Relaxed crystal structures

ZnAlBO4 (Pnma), relaxed in HSE06:
{"group": "Pbnm", "cell": {"a": 4.332, "b": 10.01, "c": 5.674}, "sites": [["Al", "4a", 0, 0, 0], ["Zn", "4c", 0.9835, 0.2796, 0.25], ["B", "4c", 0.4094, 0.0859, 0.25], ["O", "4c", 0.7385, 0.077, 0.25], ["O", "4c", 0.2571, 0.4465, 0.25], ["O", "8d", 0.2646, 0.1472, 0.0398]]}

ZnAlBO4 (Pnma), relaxed in r2SCAN:
{"group": "Pbnm", "cell": {"a": 4.338, "b": 9.977, "c": 5.675}, "sites": [["Al", "4a", 0, 0, 0], ["Zn", "4c", 0.9828, 0.28, 0.25], ["B", "4c", 0.4107, 0.0871, 0.25], ["O", "4c", 0.7391, 0.0773, 0.25], ["O", "4c", 0.2581, 0.4457, 0.25], ["O", "8d", 0.2649, 0.148, 0.0393]]}

MgZnSiO4 (P4122), relaxed in HSE06:
{"group": "P4_122", "cell": {"a": 5.779, "c": 7.979}, "sites": [["Mg", "4a", 0, 0.2602, 0], ["Si", "4b", 0.5, 0.2563, 0], ["Zn", "4c", 0.2457, 0.2457, 0.375], ["O", "8d", 0.951, 0.2783, 0.2554], ["O", "8d", 0.5166, 0.2786, 0.2249]]}

Zn4Ga3Al5O16 (R32), relaxed in HSE06:
{"group": "R32", "cell": {"a": 11.546, "c": 14.21}, "sites": [["Zn", "6c", 0, 0, 0.3728], ["Zn", "18f", 0.3311, 0.1656, 0.042], ["Ga", "9d", 0.4972, 0, 0], ["Ga", "9e", 0.7501, 0, 0.5], ["Al", "3a", 0, 0, 0], ["Al", "9e", 0.2532, 0, 0.5], ["Al", "18f", 0.8351, 0.916, 0.1654], ["O", "6c", 0, 0, 0.2345], ["O", "18f", 0.8169, 0.903, 0.4225], ["O", "18f", 0.3295, 0.1606, 0.9038], ["O", "18f", 0.1462, 0.0745, 0.0874], ["O", "18f", 0.425, 0.0771, 0.0918], ["O", "18f", 0.4297, 0.3499, 0.0891]]}

ZnAl2O4 (R3m), relaxed in HSE06:
{"group": "R3m", "cell": {"a": 11.415, "c": 14.065}, "sites": [["Zn", "3a", 0, 0, 0], ["Zn", "3a", 0, 0, 0.6239], ["Zn", "9b", 0.8337, 0.1663, 0.0422], ["Zn", "9b", 0.166, 0.834, 0.9577], ["Al", "3a", 0, 0, 0.3765], ["Al", "9b", 0.5001, 0.4999, -0.0013], ["Al", "18c", 0.2511, 0.0013, 0.5003], ["Al", "9b", 0.0837, 0.9163, 0.1685], ["Al", "9b", 0.9168, 0.0832, 0.8313], ["O", "3a", 0, 0, 0.2495], ["O", "3a", 0, 0, 0.7603], ["O", "9b", 0.0859, 0.9141, 0.419], ["O", "9b", 0.9075, 0.0925, 0.5774], ["O", "9b", 0.8319, 0.1681, 0.9008], ["O", "9b", 0.1667, 0.8333, 0.0976], ["O", "9b", 0.9227, 0.0773, 0.1006], ["O", "9b", 0.0779, 0.9221, 0.901], ["O", "18c", 0.4244, 0.0685, 0.086], ["O", "18c", 0.574, 0.9277, 0.9134]]}

Zn4Ga3Al5O16 (P2), relaxed in HSE06:
{"group": "P2", "cell": {"a": 5.772, "b": 5.794, "c": 8.172, "beta": 89.73}, "sites": [["Al", "1a", 0, 0.25, 0], ["Al", "1b", 0, 0.7619, 0.5], ["Al", "2e", 0.753, 0.0055, 0.2518], ["Al", "1d", 0.5, 0.762, 0.5], ["Ga", "1c", 0.5, 0.2503, 0], ["Ga", "2e", 0.7529, 0.5066, 0.2515], ["Zn", "2e", 0.2495, 0.2566, 0.3771], ["Zn", "2e", 0.2507, 0.756, 0.1265], ["O", "2e", 0.9773, 0.2479, 0.2345], ["O", "2e", 0.0235, 0.7641, 0.7323], ["O", "2e", 0.7506, 0.98, 0.485], ["O", "2e", 0.2426, 0.0264, 0.9822], ["O", "2e", 0.5298, 0.2483, 0.2416], ["O", "2e", 0.4735, 0.7643, 0.7339], ["O", "2e", 0.7504, 0.542, 0.4933], ["O", "2e", 0.2425, 0.4758, 0.9909]]}

Zn4Ga3Al5O16 (P1), relaxed in HSE06:
{"group": "P1", "cell": {"a": 5.778, "b": 5.78, "c": 8.196, "alpha": 90.07, "beta": 89.58, "gamma": 90}, "sites": [["Al", "1a", 0, 0.25, 0], ["Al", "1a", -0.0066, 0.7597, 0.5], ["Al", "1a", 0.751, 0.0037, 0.2547], ["Al", "1a", 0.2437, 0.0079, 0.7519], ["Al", "1a", 0.5025, 0.7607, 0.5008], ["Zn", "1a", 0.5005, 0.2491, -0.003], ["Ga", "1a", 0.7493, 0.511, 0.2509], ["Ga", "1a", 0.2452, 0.5067, 0.7556], ["Ga", "1a", 0.2522, 0.256, 0.38], ["Zn", "1a", 0.7453, 0.2569, 0.625], ["Zn", "1a", 0.2454, 0.7577, 0.1238], ["Zn", "1a", 0.7514, 0.7584, 0.8789], ["O", "1a", 0.989, 0.2484, 0.2474], ["O", "1a", 0.0157, 0.2483, 0.7649], ["O", "1a", 0.023, 0.7633, 0.7271], ["O", "1a", 0.9759, 0.7643, 0.2722], ["O", "1a", 0.7492, 0.9784, 0.4871], ["O", "1a", 0.2455, 0.9858, 0.5085], ["O", "1a", 0.2307, 0.021, 0.9791], ["O", "1a", 0.7673, 0.0238, 0.0286], ["O", "1a", 0.5273, 0.2492, 0.2633], ["O", "1a", 0.4577, 0.2495, 0.7441], ["O", "1a", 0.471, 0.7649, 0.731], ["O", "1a", 0.5216, 0.7656, 0.2686], ["O", "1a", 0.7484, 0.5415, 0.4934], ["O", "1a", 0.2465, 0.534, 0.5003], ["O", "1a", 0.2313, 0.4809, 0.9905], ["O", "1a", 0.7673, 0.481, 0.0182]]}
